Relaxed crystal structures

Nd3Ni6Si2 (Im-3m), relaxed in r2SCAN:
{"group": "Im-3m", "cell": {"a": 8.888}, "sites": [["Nd", "12e", 0.2873, 0, 0], ["Ni", "24h", 0, 0.329, 0.329], ["Si", "8c", 0.25, 0.25, 0.25]]}

Sc3Ni6Si2 (Im-3m), relaxed in r2SCAN:
{"group": "Im-3m", "cell": {"a": 8.415}, "sites": [["Sc", "12e", 0.2846, 0, 0], ["Ni", "24h", 0, 0.3332, 0.3332], ["Si", "8c", 0.25, 0.25, 0.25]]}

Sc3Ni6Si2 (Im-3m), relaxed in PBEsol:
{"group": "Im-3m", "cell": {"a": 8.378}, "sites": [["Sc", "12e", 0.2831, 0, 0], ["Ni", "24h", 0, 0.3349, 0.3349], ["Si", "8c", 0.25, 0.25, 0.25]]}

Zr3Ni6Be2 (Im-3m), relaxed in r2SCAN:
{"group": "Im-3m", "cell": {"a": 8.322}, "sites": [["Zr", "12e", 0.2833, 0, 0], ["Ni", "24h", 0, 0.3336, 0.3336], ["Be", "8c", 0.25, 0.25, 0.25]]}

Sc3Ni6Al2 (Im-3m), relaxed in r2SCAN:
{"group": "Im-3m", "cell": {"a": 8.545}, "sites": [["Sc", "12e", 0.2896, 0, 0], ["Ni", "24h", 0, 0.3398, 0.3398], ["Al", "8c", 0.25, 0.25, 0.25]]}

Nb3Ni6Al2 (Im-3m), relaxed in r2SCAN:
{"group": "Im-3m", "cell": {"a": 8.292}, "sites": [["Nb", "12e", 0.2614, 0, 0], ["Ni", "24h", 0, 0.3458, 0.3458], ["Al", "8c", 0.25, 0.25, 0.25]]}

Zr3Ni6Al2 (P-6m2), relaxed in r2SCAN:
{"group": "P-6m2", "cell": {"a": 4.082, "c": 10.991}, "sites": [["Zr", "1c", "1/3", "2/3", 0], ["Zr", "2i", "2/3", "1/3", 0.3602], ["Ni", "2i", "2/3", "1/3", 0.1222], ["Ni", "2h", "1/3", "2/3", 0.2436], ["Ni", "1b", 0, 0, 0.5], ["Ni", "1d", "1/3", "2/3", 0.5], ["Al", "2g", 0, 0, 0.1813]]}

Zr3Ni6Al2 (R-3m), relaxed in r2SCAN:
{"group": "R-3m", "cell": {"a": 4.121, "c": 32.306}, "sites": [["Zr", "3a", 0, 0, 0], ["Ni", "6c", 0, 0, 0.0809], ["Ni", "6c", 0, 0, 0.1639], ["Al", "6c", 0, 0, 0.2758], ["Ni", "6c", 0, 0, 0.3731], ["Zr", "6c", 0, 0, 0.4525]]}
